Relaxed structures: La2PbCl2

One point defect at a time was put into La2PbCl2: Cl vacancy; La vacancy. The perfect cell has 30 atoms. Its lattice was held, and the atoms relaxed.

La2PbCl2 (P-3m1), relaxed in r2SCAN+D3(BJ):
{"group": "P-3m1", "cell": {"a": 4.698, "c": 8.048}, "sites": [["Cl", "2d", "1/3", "2/3", 0.3823], ["La", "2d", "1/3", "2/3", 0.7752], ["Pb", "1a", 0, 0, 0]]}

La2PbCl2 (P-3m1), relaxed in rVV10:
{"group": "P-3m1", "cell": {"a": 4.743, "c": 8.11}, "sites": [["Cl", "2d", "1/3", "2/3", 0.3825], ["La", "2d", "1/3", "2/3", 0.7733], ["Pb", "1a", 0, 0, 0]]}

A neutral Cl vacancy in La2PbCl2 (P-3m1), 30-atom cell, spin-polarized, relaxed in r2SCAN+D3(BJ):
{"group": "P31m", "cell": {"a": 8.138, "c": 16.096}, "sites": [["Cl", "1a", 0, 0, 0.1905], ["Cl", "2b", "1/3", "2/3", 0.1907], ["Cl", "2b", "1/3", "2/3", 0.693], ["Cl", "3c", 0, 0.6677, 0.3094], ["Cl", "3c", 0, 0.6833, 0.8036], ["La", "1a", 0, 0, 0.3917], ["La", "1a", 0, 0, 0.8903], ["La", "2b", "1/3", "2/3", 0.3885], ["La", "2b", "1/3", "2/3", 0.8855], ["La", "3c", 0, 0.6657, 0.6138], ["La", "3c", 0, 0.6678, 0.1123], ["Pb", "3c", 0, 0.3341, 0.5024], ["Pb", "3c", 0, 0.3371, 0.9989]]}

A neutral Cl vacancy in La2PbCl2 (P-3m1), 30-atom cell, spin-polarized, relaxed in rVV10:
{"group": "P31m", "cell": {"a": 8.215, "c": 16.219}, "sites": [["Cl", "1a", 0, 0, 0.1912], ["Cl", "2b", "1/3", "2/3", 0.191], ["Cl", "2b", "1/3", "2/3", 0.6928], ["Cl", "3c", 0, 0.6672, 0.3096], ["Cl", "3c", 0, 0.6835, 0.8033], ["La", "1a", 0, 0, 0.3902], ["La", "1a", 0, 0, 0.8899], ["La", "2b", "1/3", "2/3", 0.3873], ["La", "2b", "1/3", "2/3", 0.8845], ["La", "3c", 0, 0.6642, 0.6145], ["La", "3c", 0, 0.668, 0.1132], ["Pb", "3c", 0, 0.3331, 0.5026], ["Pb", "3c", 0, 0.3374, 0.999]]}

A neutral La vacancy in La2PbCl2 (P-3m1), 30-atom cell, relaxed in r2SCAN+D3(BJ):
{"group": "P31m", "cell": {"a": 8.138, "c": 16.096}, "sites": [["Cl", "1a", 0, 0, 0.1914], ["Cl", "1a", 0, 0, 0.6873], ["Cl", "2b", "1/3", "2/3", 0.1937], ["Cl", "2b", "1/3", "2/3", 0.6864], ["Cl", "3c", 0, 0.658, 0.807], ["Cl", "3c", 0, 0.6681, 0.3101], ["La", "1a", 0, 0, 0.3896], ["La", "2b", "1/3", "2/3", 0.3893], ["La", "2b", "1/3", "2/3", 0.8773], ["La", "3c", 0, 0.6667, 0.1173], ["La", "3c", 0, 0.6724, 0.6171], ["Pb", "3c", 0, 0.3298, 0.9983], ["Pb", "3c", 0, 0.3352, 0.5008]]}

A neutral La vacancy in La2PbCl2 (P-3m1), 30-atom cell, relaxed in rVV10:
{"group": "P31m", "cell": {"a": 8.215, "c": 16.219}, "sites": [["Cl", "1a", 0, 0, 0.1916], ["Cl", "1a", 0, 0, 0.6886], ["Cl", "2b", "1/3", "2/3", 0.1933], ["Cl", "2b", "1/3", "2/3", 0.6863], ["Cl", "3c", 0, 0.6589, 0.8074], ["Cl", "3c", 0, 0.6678, 0.3102], ["La", "1a", 0, 0, 0.3886], ["La", "2b", "1/3", "2/3", 0.3882], ["La", "2b", "1/3", "2/3", 0.8764], ["La", "3c", 0, 0.6662, 0.1177], ["La", "3c", 0, 0.6729, 0.6182], ["Pb", "3c", 0, 0.3286, 0.9976], ["Pb", "3c", 0, 0.3354, 0.501]]}
